Relaxed point defects in WS4B2 (P-6)

Each is one defect in a periodic cell, named by the atoms that it adds and removes. Nearby atoms may have rearranged, and its site needn't be the most stable one. Unless it was free, the lattice is the bulk crystal's, which may come from another functional.

One W vacancy (B42S84W20, charge -2, atomic moments summing to 1.6 μB), relaxed in r2SCAN+rVV10:
146
Lattice="0 0 13.6322 12.291 7.0962 0 0 14.1924 0" pbc="T T T"
W 2.322 1.971 0.007
W 4.649 4.051 0
W 6.996 6.069 0.001
W 4.088 7.103 -0.001
W 9.332 8.141 0.004
W 6.413 9.115 0
W 3.509 10.141 0.001
W 0.581 11.155 0.002
W 5.84 12.163 0.001
W 2.935 13.162 0.004
W 0.034 14.196 0.011
W 5.286 15.197 0.001
W 10.528 16.242 -0.001
W 7.603 17.236 0.001
W 9.943 19.284 0.004
S 12.285 11.846 1.54
S 0.61 1.654 1.586
S 2.864 3.706 1.565
S 8.187 4.736 1.59
S 5.238 5.735 1.59
S 2.339 6.784 1.588
S 10.54 6.8 1.579
S 7.58 7.757 1.583
S 4.668 8.783 1.594
S 1.754 9.815 1.589
S 9.916 9.799 1.565
S 6.996 10.805 1.582
S 4.098 11.82 1.599
S 1.177 12.826 1.597
S 9.387 12.814 1.567
S 6.456 13.847 1.59
S 3.54 14.846 1.588
S 11.708 14.898 1.581
S 8.777 15.877 1.587
S 5.84 16.903 1.583
S 11.108 17.928 1.587
S 0.591 3.044 5.109
S 3.522 4.057 5.12
S 6.448 5.068 5.114
S 1.175 6.08 5.11
S 9.369 6.08 5.114
S 4.104 7.096 5.111
S 7.027 8.114 5.121
S 1.762 9.118 5.121
S 9.958 9.118 5.117
S 4.688 10.141 5.115
S 7.62 11.153 5.119
S 2.35 12.164 5.114
S 10.545 12.162 5.11
S 5.271 13.176 5.115
S 0.006 14.191 5.109
S 8.2 14.191 5.111
S 2.927 15.209 5.119
S 11.122 15.207 5.12
S 5.858 16.214 5.122
S 8.785 17.236 5.114
S 11.717 18.249 5.122
B 2.341 2.706 5.952
B 5.275 3.716 5.953
B 0.005 4.728 5.952
B 2.93 5.747 5.951
B 5.856 6.757 5.952
B 0.588 7.765 5.952
B 8.785 7.771 5.953
B 3.519 8.783 5.952
B 11.714 8.784 5.952
B 6.443 9.803 5.953
B 1.18 10.811 5.953
B 9.376 10.81 5.952
B 4.101 11.826 5.953
B 7.028 12.841 5.952
B 9.953 13.847 5.951
B 1.756 13.853 5.952
B 4.681 14.864 5.953
B 7.616 15.878 5.952
B 10.539 16.896 5.953
B 8.2 18.923 5.953
B 11.127 19.94 5.953
B 2.341 2.706 7.678
B 5.274 3.716 7.677
B 0.005 4.728 7.678
B 2.93 5.747 7.678
B 5.856 6.757 7.678
B 0.588 7.765 7.677
B 8.785 7.771 7.678
B 3.519 8.783 7.678
B 11.714 8.784 7.679
B 6.443 9.803 7.678
B 1.18 10.811 7.677
B 9.375 10.81 7.678
B 4.101 11.826 7.678
B 7.028 12.841 7.678
B 9.953 13.847 7.678
B 1.756 13.853 7.679
B 4.681 14.864 7.678
B 7.616 15.878 7.678
B 10.539 16.896 7.677
B 8.2 18.923 7.678
B 11.127 19.94 7.679
S 0.591 3.044 8.522
S 3.522 4.058 8.51
S 6.448 5.068 8.516
S 1.176 6.081 8.519
S 9.369 6.081 8.517
S 4.104 7.096 8.518
S 7.026 8.114 8.51
S 1.762 9.117 8.509
S 9.958 9.118 8.514
S 4.688 10.14 8.516
S 7.62 11.153 8.512
S 2.35 12.163 8.517
S 10.544 12.163 8.519
S 5.271 13.176 8.516
S 0.006 14.191 8.522
S 8.2 14.191 8.519
S 2.927 15.209 8.512
S 11.122 15.207 8.509
S 5.858 16.214 8.509
S 8.785 17.236 8.516
S 11.717 18.248 8.509
S 8.189 4.737 12.045
S 5.24 5.735 12.042
S 2.343 6.788 12.036
S 4.669 8.784 12.038
S 1.754 9.82 12.043
S 6.994 10.805 12.049
S 4.095 11.823 12.037
S 1.175 12.834 12.047
S 6.452 13.847 12.042
S 11.708 14.907 12.043
S 8.776 15.88 12.044
S 11.108 17.933 12.048
S 0.593 1.673 12.087
S 2.865 3.699 12.068
S 0.002 4.774 12.054
S 10.544 6.802 12.065
S 7.584 7.758 12.052
S 9.917 9.801 12.069
S 9.382 12.814 12.055
S 3.534 14.848 12.053
S 5.84 16.903 12.051
W 1.712 5.114 13.625
W 1.173 8.135 13.629
W 8.76 11.114 13.629
W 11.155 13.2 13.622
W 8.205 14.182 13.63

One W vacancy (B42S84W20, charge -4), relaxed in r2SCAN+rVV10:
146
Lattice="0 0 13.6322 12.291 7.0962 0 0 14.1924 0" pbc="T T T"
W 2.343 1.964 0.003
W 4.647 4.051 0
W 6.996 6.075 0
W 4.082 7.107 0
W 9.322 8.139 0.001
W 6.414 9.116 0
W 3.511 10.141 0
W 8.749 11.122 -0.001
W 0.592 11.159 0.001
W 5.842 12.158 0
W 2.941 13.158 0.002
W 0.043 14.187 0.005
W 5.29 15.189 0.001
W 10.538 16.245 -0.001
W 7.607 17.236 0
W 9.947 19.288 0.002
S 0.001 4.76 1.543
S 9.912 9.801 1.548
S 0.616 1.653 1.564
S 2.867 3.704 1.564
S 8.191 4.737 1.587
S 5.24 5.736 1.588
S 2.34 6.785 1.596
S 10.544 6.805 1.575
S 7.582 7.758 1.587
S 4.669 8.781 1.593
S 1.758 9.819 1.592
S 6.994 10.806 1.589
S 4.102 11.818 1.6
S 1.183 12.827 1.601
S 9.388 12.815 1.573
S 6.46 13.846 1.59
S 3.548 14.84 1.592
S 11.713 14.901 1.583
S 8.78 15.88 1.585
S 5.842 16.903 1.579
S 11.113 17.932 1.586
S 0.589 3.044 5.105
S 3.52 4.058 5.118
S 6.446 5.068 5.114
S 1.173 6.08 5.108
S 9.367 6.08 5.113
S 4.102 7.097 5.111
S 7.025 8.114 5.12
S 1.759 9.117 5.121
S 9.956 9.118 5.113
S 4.686 10.14 5.114
S 7.619 11.154 5.118
S 2.348 12.164 5.113
S 10.543 12.162 5.108
S 5.268 13.175 5.114
S 0.003 14.191 5.106
S 8.198 14.191 5.11
S 2.924 15.209 5.116
S 11.12 15.206 5.121
S 5.855 16.214 5.122
S 8.782 17.236 5.114
S 11.715 18.248 5.121
B 2.337 2.707 5.952
B 5.271 3.716 5.954
B 0.003 4.728 5.953
B 8.198 4.732 5.954
B 2.928 5.747 5.952
B 5.854 6.758 5.953
B 0.585 7.764 5.954
B 8.783 7.772 5.953
B 3.517 8.784 5.953
B 11.714 8.784 5.952
B 6.441 9.805 5.954
B 1.177 10.811 5.954
B 9.374 10.81 5.953
B 4.099 11.826 5.954
B 7.026 12.84 5.953
B 9.95 13.846 5.953
B 1.752 13.853 5.952
B 4.677 14.864 5.954
B 7.614 15.878 5.953
B 10.537 16.896 5.954
B 11.125 19.94 5.953
B 2.337 2.707 7.678
B 5.27 3.716 7.677
B 0.003 4.728 7.678
B 8.198 4.732 7.678
B 2.927 5.747 7.678
B 5.854 6.759 7.678
B 0.586 7.764 7.677
B 8.783 7.772 7.678
B 3.517 8.784 7.678
B 11.713 8.785 7.678
B 6.441 9.805 7.677
B 1.177 10.811 7.677
B 9.374 10.81 7.678
B 4.099 11.826 7.677
B 7.026 12.84 7.679
B 9.95 13.846 7.678
B 1.752 13.853 7.678
B 4.677 14.864 7.677
B 7.614 15.878 7.678
B 10.537 16.896 7.677
B 11.125 19.94 7.678
S 0.588 3.043 8.526
S 3.52 4.058 8.512
S 6.445 5.068 8.518
S 1.173 6.08 8.522
S 9.367 6.08 8.519
S 4.102 7.096 8.52
S 7.025 8.114 8.512
S 1.759 9.117 8.51
S 9.956 9.118 8.518
S 4.686 10.14 8.517
S 7.619 11.153 8.513
S 2.348 12.164 8.517
S 10.543 12.162 8.523
S 5.268 13.176 8.518
S 0.004 14.191 8.525
S 8.198 14.191 8.521
S 2.924 15.209 8.514
S 11.12 15.206 8.51
S 5.855 16.214 8.51
S 8.782 17.235 8.517
S 11.715 18.248 8.51
S 8.192 4.738 12.047
S 5.24 5.736 12.044
S 2.341 6.787 12.033
S 7.582 7.758 12.045
S 4.669 8.782 12.039
S 1.758 9.822 12.04
S 6.992 10.805 12.043
S 4.101 11.819 12.033
S 1.182 12.831 12.036
S 6.458 13.846 12.042
S 3.546 14.841 12.043
S 11.713 14.905 12.045
S 8.78 15.881 12.046
S 11.113 17.934 12.048
S 0.608 1.663 12.089
S 2.867 3.7 12.069
S 0.004 4.771 12.073
S 10.546 6.805 12.062
S 9.908 9.8 12.08
S 9.387 12.815 12.054
S 5.842 16.903 12.053
W 1.724 5.119 13.63
W 1.181 8.14 13.631
W 11.152 13.202 13.628
W 8.211 14.18 13.631

One W vacancy (B42S84W20, charge -1, atomic moments summing to 0.8 μB), relaxed in r2SCAN+rVV10:
146
Lattice="0 0 13.6322 12.291 7.0962 0 0 14.1924 0" pbc="T T T"
W 2.329 1.963 0.01
W 4.646 4.056 0.001
W 6.995 6.072 0.001
W 4.087 7.101 -0.001
W 9.331 8.177 0.004
W 6.417 9.117 0
W 3.508 10.138 0.001
W 0.578 11.149 0.003
W 5.843 12.164 0
W 2.94 13.157 0.006
W 0.049 14.196 0.014
W 5.285 15.203 0.002
W 10.523 16.242 -0.001
W 7.6 17.247 0.001
W 9.94 19.291 0.004
S 12.278 11.819 1.546
S 0.639 1.626 1.61
S 2.856 3.704 1.563
S 8.186 4.745 1.593
S 5.236 5.738 1.592
S 2.335 6.778 1.588
S 10.548 6.814 1.575
S 7.582 7.762 1.584
S 4.67 8.783 1.593
S 1.751 9.806 1.588
S 9.951 9.81 1.554
S 7.008 10.809 1.579
S 4.102 11.815 1.6
S 1.184 12.815 1.594
S 9.37 12.836 1.577
S 6.451 13.851 1.591
S 3.547 14.839 1.589
S 11.7 14.883 1.574
S 8.771 15.889 1.588
S 5.837 16.91 1.584
S 11.104 17.93 1.587
S 0.591 3.043 5.111
S 3.522 4.056 5.12
S 6.447 5.067 5.115
S 1.175 6.08 5.111
S 9.369 6.08 5.114
S 4.104 7.096 5.112
S 7.026 8.113 5.122
S 1.762 9.117 5.122
S 9.957 9.118 5.118
S 4.688 10.14 5.115
S 7.62 11.153 5.12
S 2.35 12.163 5.115
S 10.544 12.162 5.111
S 5.271 13.176 5.115
S 0.006 14.19 5.111
S 8.2 14.191 5.112
S 2.928 15.208 5.12
S 11.122 15.207 5.121
S 5.858 16.214 5.122
S 8.785 17.236 5.115
S 11.717 18.248 5.122
B 2.342 2.705 5.952
B 5.275 3.715 5.953
B 0.005 4.728 5.952
B 2.93 5.746 5.951
B 5.856 6.756 5.952
B 0.588 7.765 5.952
B 8.784 7.77 5.953
B 3.519 8.783 5.952
B 11.713 8.784 5.951
B 6.443 9.803 5.953
B 1.18 10.811 5.953
B 9.375 10.81 5.952
B 4.101 11.825 5.953
B 7.028 12.841 5.952
B 9.953 13.848 5.951
B 1.757 13.852 5.952
B 4.682 14.864 5.953
B 7.616 15.878 5.952
B 10.539 16.896 5.952
B 8.2 18.923 5.953
B 11.126 19.939 5.953
B 2.342 2.705 7.678
B 5.275 3.716 7.678
B 0.005 4.728 7.679
B 2.93 5.746 7.678
B 5.856 6.756 7.679
B 0.588 7.765 7.677
B 8.784 7.77 7.678
B 3.519 8.783 7.679
B 11.713 8.784 7.679
B 6.443 9.803 7.678
B 1.18 10.81 7.678
B 9.375 10.81 7.678
B 4.101 11.825 7.678
B 7.028 12.841 7.679
B 9.953 13.848 7.678
B 1.757 13.852 7.679
B 4.682 14.864 7.678
B 7.616 15.878 7.679
B 10.539 16.896 7.677
B 8.2 18.923 7.678
B 11.126 19.939 7.679
S 0.591 3.043 8.52
S 3.522 4.057 8.51
S 6.447 5.067 8.516
S 1.176 6.08 8.518
S 9.369 6.08 8.517
S 4.103 7.095 8.517
S 7.026 8.113 8.509
S 1.762 9.117 8.508
S 9.957 9.118 8.512
S 4.688 10.14 8.516
S 7.62 11.153 8.51
S 2.35 12.163 8.516
S 10.544 12.162 8.518
S 5.271 13.176 8.516
S 0.006 14.191 8.52
S 8.2 14.191 8.518
S 2.928 15.208 8.511
S 11.122 15.206 8.508
S 5.858 16.214 8.509
S 8.785 17.236 8.515
S 11.717 18.248 8.508
S 8.189 4.746 12.044
S 5.238 5.737 12.041
S 2.339 6.782 12.036
S 4.67 8.784 12.039
S 1.751 9.812 12.044
S 7.003 10.808 12.05
S 4.099 11.818 12.037
S 12.286 11.848 12.044
S 9.364 12.839 12.04
S 6.446 13.852 12.041
S 11.7 14.894 12.048
S 8.77 15.892 12.042
S 5.836 16.909 12.05
S 11.104 17.935 12.049
S 0.618 1.651 12.071
S 2.857 3.696 12.072
S 10.554 6.817 12.072
S 7.585 7.762 12.051
S 9.944 9.81 12.07
S 1.181 12.825 12.052
S 3.539 14.842 12.055
W 1.686 5.112 13.625
W 1.17 8.124 13.629
W 8.774 11.149 13.626
W 11.119 13.184 13.62
W 8.197 14.195 13.629

One W vacancy (B42S84W20, charge -3, atomic moments summing to 0.8 μB), relaxed in r2SCAN+rVV10:
146
Lattice="0 0 13.6322 12.291 7.0962 0 0 14.1924 0" pbc="T T T"
W 2.31 1.919 0.004
W 4.633 4.053 0.001
W 6.996 6.076 0.001
W 4.092 7.109 0
W 1.179 8.141 -0.001
W 9.363 8.139 0
W 6.432 9.118 0
W 3.515 10.139 0
W 0.584 11.156 0.001
W 5.85 12.157 0
W 2.944 13.154 0.002
W 0.004 14.17 0.005
W 8.197 14.189 -0.001
W 5.282 15.195 0.001
W 10.527 16.242 0
W 7.591 17.24 0.001
W 9.935 19.278 0.002
S 2.826 3.699 1.545
S 0 4.769 1.55
S 9.979 9.811 1.549
S 0.619 1.643 1.577
S 8.179 4.736 1.59
S 5.235 5.736 1.589
S 2.346 6.803 1.597
S 10.532 6.784 1.586
S 7.604 7.764 1.581
S 4.683 8.786 1.592
S 1.757 9.821 1.59
S 7.025 10.807 1.58
S 4.108 11.813 1.598
S 1.178 12.826 1.596
S 9.368 12.835 1.587
S 6.451 13.847 1.59
S 3.547 14.829 1.593
S 11.705 14.898 1.581
S 8.769 15.887 1.587
S 5.825 16.907 1.581
S 11.107 17.927 1.587
S 0.59 3.043 5.107
S 3.521 4.057 5.118
S 6.447 5.067 5.114
S 1.175 6.079 5.11
S 9.368 6.079 5.113
S 4.103 7.096 5.111
S 7.026 8.113 5.12
S 1.761 9.117 5.121
S 9.957 9.117 5.114
S 4.687 10.14 5.114
S 7.62 11.153 5.119
S 2.349 12.163 5.114
S 10.544 12.161 5.109
S 5.27 13.176 5.114
S 0.004 14.19 5.108
S 8.199 14.191 5.111
S 2.926 15.208 5.118
S 11.121 15.206 5.121
S 5.857 16.214 5.122
S 8.784 17.235 5.114
S 11.716 18.248 5.121
B 2.339 2.706 5.952
B 5.273 3.716 5.953
B 0.004 4.727 5.952
B 2.929 5.746 5.952
B 5.856 6.757 5.952
B 0.587 7.764 5.953
B 8.784 7.771 5.953
B 3.519 8.783 5.952
B 11.713 8.784 5.951
B 6.443 9.803 5.953
B 1.179 10.811 5.953
B 9.375 10.808 5.952
B 4.1 11.825 5.953
B 7.028 12.84 5.952
B 9.952 13.846 5.952
B 1.754 13.852 5.951
B 4.68 14.863 5.953
B 7.615 15.877 5.952
B 10.538 16.895 5.953
B 8.199 18.923 5.953
B 11.125 19.939 5.953
B 2.339 2.706 7.678
B 5.273 3.716 7.678
B 0.004 4.727 7.678
B 2.929 5.746 7.678
B 5.856 6.757 7.678
B 0.587 7.764 7.677
B 8.784 7.771 7.678
B 3.519 8.783 7.678
B 11.713 8.784 7.678
B 6.443 9.803 7.677
B 1.179 10.811 7.677
B 9.375 10.808 7.678
B 4.1 11.825 7.677
B 7.028 12.84 7.678
B 9.952 13.846 7.678
B 1.754 13.852 7.679
B 4.68 14.863 7.677
B 7.615 15.877 7.678
B 10.538 16.895 7.677
B 8.199 18.923 7.677
B 11.125 19.939 7.678
S 0.59 3.043 8.523
S 3.521 4.057 8.512
S 6.447 5.067 8.517
S 1.175 6.079 8.52
S 9.368 6.08 8.518
S 4.103 7.096 8.519
S 7.026 8.113 8.511
S 1.761 9.117 8.509
S 9.957 9.117 8.516
S 4.687 10.14 8.517
S 7.62 11.153 8.512
S 2.349 12.163 8.517
S 10.544 12.161 8.521
S 5.27 13.176 8.517
S 0.004 14.191 8.522
S 8.199 14.191 8.52
S 2.926 15.208 8.513
S 11.121 15.206 8.51
S 5.857 16.214 8.509
S 8.784 17.235 8.517
S 11.716 18.248 8.509
S 8.18 4.737 12.045
S 5.235 5.736 12.044
S 2.347 6.804 12.033
S 4.683 8.787 12.04
S 1.757 9.823 12.042
S 4.107 11.815 12.036
S 1.176 12.83 12.042
S 9.366 12.837 12.041
S 6.45 13.848 12.042
S 3.544 14.831 12.044
S 11.705 14.901 12.049
S 8.769 15.888 12.045
S 11.107 17.928 12.048
S 0.611 1.653 12.078
S 2.827 3.697 12.089
S 0.002 4.778 12.069
S 10.535 6.784 12.051
S 7.605 7.764 12.052
S 9.973 9.81 12.076
S 7.023 10.808 12.051
S 5.824 16.907 12.053
W 1.677 5.161 13.63
W 8.794 11.144 13.63
W 11.105 13.205 13.628

One B vacancy (B41S84W21, charge -1), loosely relaxed in r2SCAN+rVV10:
146
Lattice="0 0 13.6322 12.291 7.0962 0 0 14.1924 0" pbc="T T T"
W 2.335 2.02 0.015
W 4.674 4.055 0.009
W 1.75 5.072 0.011
W 7.018 6.078 0.011
W 4.094 7.096 0.009
W 12.283 7.096 0.012
W 1.17 8.111 0.009
W 9.364 8.11 0.012
W 6.435 9.115 0.012
W 3.511 10.135 0.01
W 11.706 10.136 0.011
W 8.771 11.148 0.012
W 0.574 11.152 0.01
W 5.846 12.164 0.016
W 2.921 13.175 0.014
W 11.116 13.172 0.01
W 8.189 14.189 0.01
W 5.262 15.209 0.011
W 10.533 16.213 0.01
W 7.606 17.233 0.014
W 9.941 19.262 0.011
S 0.583 1.684 1.602
S 2.918 3.71 1.595
S 8.187 4.728 1.602
S 5.26 5.743 1.597
S 2.342 6.759 1.598
S 10.533 6.758 1.6
S 7.61 7.767 1.594
S 4.679 8.783 1.599
S 1.753 9.807 1.591
S 9.947 9.804 1.595
S 7.013 10.81 1.596
S 4.092 11.828 1.603
S 12.288 11.824 1.599
S 1.164 12.842 1.599
S 9.356 12.841 1.597
S 6.432 13.858 1.603
S 3.513 14.863 1.608
S 11.707 14.863 1.593
S 8.772 15.877 1.599
S 5.845 16.897 1.598
S 11.109 17.905 1.594
S 0.558 3.07 5.111
S 3.523 4.037 5.119
S 6.449 5.095 5.117
S 1.169 6.077 5.11
S 9.359 6.082 5.12
S 4.103 7.078 5.113
S 12.265 7.084 5.11
S 7.027 8.117 5.126
S 1.767 9.116 5.116
S 9.957 9.115 5.126
S 4.681 10.102 5.108
S 7.646 11.136 5.118
S 2.365 12.175 5.103
S 10.527 12.175 5.114
S 5.3 13.097 5.096
S 8.182 14.207 5.105
S 2.843 15.225 5.11
S 11.12 15.217 5.117
S 5.899 16.262 5.142
S 8.818 17.253 5.113
S 11.729 18.26 5.121
B 2.32 2.659 5.912
B 5.312 3.688 5.922
B 8.194 4.734 5.942
B 2.935 5.719 5.933
B 5.866 6.759 5.947
B 0.586 7.77 5.937
B 3.529 8.763 5.94
B 11.709 8.782 5.938
B 6.444 9.804 5.937
B 1.2 10.832 5.931
B 9.37 10.8 5.947
B 4.151 11.833 5.906
B 12.269 11.829 5.942
B 6.986 12.824 5.907
B 1.758 13.899 5.909
B 9.924 13.863 5.932
B 7.585 15.921 5.918
B 10.55 16.92 5.943
B 11.112 19.95 5.946
B 8.78 7.769 5.951
B 2.328 2.736 7.642
B 4.084 11.804 7.635
B 7.058 12.84 7.638
B 1.738 13.83 7.641
B 5.264 3.749 7.651
B 8.197 4.733 7.669
B 2.925 5.749 7.66
B 5.854 6.764 7.674
B 0.587 7.77 7.663
B 8.78 7.771 7.676
B 3.515 8.776 7.666
B 11.71 8.785 7.666
B 6.44 9.805 7.662
B 1.18 10.811 7.655
B 9.376 10.811 7.671
B 12.286 11.835 7.667
B 9.954 13.857 7.659
B 7.65 15.881 7.65
B 10.548 16.904 7.668
B 11.119 19.938 7.673
B 4.687 14.873 8.084
S 0.586 3.049 8.51
S 3.515 4.061 8.49
S 6.445 5.073 8.517
S 1.172 6.084 8.503
S 9.365 6.082 8.516
S 4.098 7.094 8.512
S 7.023 8.119 8.507
S 1.76 9.121 8.495
S 9.957 9.119 8.508
S 4.685 10.14 8.507
S 7.618 11.157 8.503
S 2.351 12.163 8.489
S 10.54 12.171 8.509
S 5.279 13.161 8.473
S 0.006 14.194 8.514
S 8.203 14.194 8.495
S 2.908 15.215 8.47
S 11.123 15.21 8.496
S 5.874 16.237 8.483
S 8.791 17.241 8.514
S 11.723 18.252 8.502
S 0.58 1.684 12.053
S 2.916 3.712 12.059
S 8.19 4.731 12.053
S 5.262 5.746 12.052
S 2.34 6.759 12.051
S 10.532 6.758 12.052
S 7.612 7.768 12.058
S 4.681 8.782 12.051
S 1.751 9.805 12.057
S 9.947 9.803 12.058
S 7.014 10.808 12.061
S 4.093 11.826 12.054
S 12.287 11.824 12.052
S 1.162 12.841 12.054
S 9.358 12.839 12.054
S 6.435 13.853 12.053
S 3.51 14.863 12.057
S 11.707 14.863 12.056
S 8.776 15.879 12.054
S 5.851 16.902 12.056
S 11.109 17.906 12.057

One B vacancy (B41S84W21, charge -2, atomic moments summing to 0.5 μB), loosely relaxed in r2SCAN+rVV10:
146
Lattice="0 0 13.6322 12.291 7.0962 0 0 14.1924 0" pbc="T T T"
W 2.337 2.021 0.011
W 4.671 4.055 0.009
W 1.751 5.072 0.009
W 7.019 6.079 0.01
W 4.091 7.097 0.008
W 12.289 7.101 0.01
W 1.172 8.115 0.009
W 9.364 8.115 0.011
W 6.435 9.121 0.011
W 3.512 10.14 0.01
W 11.707 10.14 0.01
W 0.578 11.154 0.009
W 8.772 11.153 0.011
W 5.843 12.168 0.012
W 2.924 13.176 0.012
W 11.118 13.175 0.009
W 8.189 14.194 0.01
W 5.266 15.211 0.011
W 10.534 16.218 0.009
W 7.606 17.235 0.011
W 9.948 19.264 0.01
S 0.581 1.688 1.599
S 2.915 3.713 1.592
S 8.19 4.731 1.599
S 5.259 5.747 1.593
S 2.338 6.761 1.595
S 10.533 6.762 1.597
S 7.609 7.77 1.592
S 4.678 8.783 1.595
S 1.751 9.809 1.592
S 9.948 9.807 1.593
S 7.013 10.813 1.594
S 4.092 11.828 1.602
S 12.288 11.829 1.599
S 1.163 12.844 1.597
S 9.357 12.843 1.595
S 6.435 13.858 1.6
S 3.513 14.867 1.597
S 11.707 14.865 1.59
S 8.774 15.881 1.597
S 5.845 16.903 1.592
S 11.11 17.907 1.593
S 0.556 3.07 5.115
S 3.524 4.03 5.116
S 6.447 5.096 5.118
S 1.168 6.075 5.114
S 9.359 6.081 5.123
S 4.102 7.073 5.116
S 7.026 8.117 5.13
S 1.768 9.115 5.121
S 9.957 9.113 5.13
S 4.679 10.1 5.115
S 7.645 11.137 5.125
S 2.371 12.176 5.107
S 10.523 12.174 5.118
S 5.306 13.078 5.056
S 8.176 14.205 5.106
S 2.816 15.229 5.063
S 11.119 15.215 5.122
S 5.923 16.286 5.083
S 8.824 17.251 5.116
S 11.734 18.26 5.126
S 12.266 21.273 5.115
B 2.327 2.647 5.916
B 5.312 3.674 5.92
B 8.194 4.732 5.942
B 2.937 5.709 5.935
B 5.869 6.757 5.949
B 0.587 7.767 5.941
B 3.531 8.759 5.944
B 11.711 8.779 5.94
B 6.443 9.804 5.941
B 1.207 10.835 5.935
B 4.156 11.845 5.915
B 12.265 11.826 5.945
B 6.973 12.831 5.915
B 1.77 13.904 5.915
B 9.916 13.863 5.935
B 7.574 15.918 5.919
B 10.553 16.923 5.946
B 11.113 19.951 5.949
B 8.779 7.768 5.953
B 9.366 10.797 5.95
B 2.339 2.697 7.643
B 5.276 3.71 7.647
B 4.109 11.827 7.642
B 7.02 12.844 7.645
B 1.761 13.856 7.644
B 7.613 15.886 7.647
B 2.93 5.731 7.662
B 5.856 6.755 7.675
B 0.586 7.767 7.667
B 8.779 7.768 7.679
B 3.52 8.772 7.67
B 11.712 8.782 7.668
B 6.44 9.804 7.667
B 1.19 10.819 7.66
B 9.37 10.809 7.674
B 12.283 11.828 7.669
B 9.938 13.858 7.662
B 10.546 16.906 7.67
B 8.196 18.921 7.669
B 11.122 19.941 7.675
B 4.683 14.865 7.95
S 0.587 3.045 8.504
S 3.52 4.045 8.483
S 6.444 5.064 8.509
S 1.173 6.078 8.502
S 9.365 6.079 8.515
S 4.099 7.085 8.511
S 7.023 8.115 8.507
S 1.762 9.119 8.495
S 9.956 9.117 8.508
S 4.685 10.138 8.503
S 7.615 11.157 8.5
S 2.358 12.169 8.487
S 10.535 12.17 8.509
S 5.278 13.156 8.537
S 0.009 14.192 8.509
S 8.19 14.197 8.492
S 2.906 15.211 8.53
S 11.12 15.209 8.496
S 5.872 16.231 8.53
S 8.788 17.237 8.506
S 11.726 18.253 8.502
S 0.581 1.688 12.055
S 2.915 3.714 12.059
S 8.19 4.731 12.057
S 5.261 5.748 12.058
S 2.338 6.761 12.055
S 10.533 6.762 12.057
S 7.61 7.77 12.062
S 4.679 8.785 12.056
S 1.752 9.809 12.06
S 9.947 9.807 12.061
S 7.013 10.813 12.062
S 4.092 11.828 12.055
S 12.287 11.828 12.053
S 1.164 12.844 12.057
S 9.357 12.843 12.058
S 6.435 13.857 12.057
S 3.512 14.866 12.059
S 11.707 14.866 12.061
S 8.775 15.881 12.058
S 5.848 16.904 12.061
S 11.11 17.908 12.059
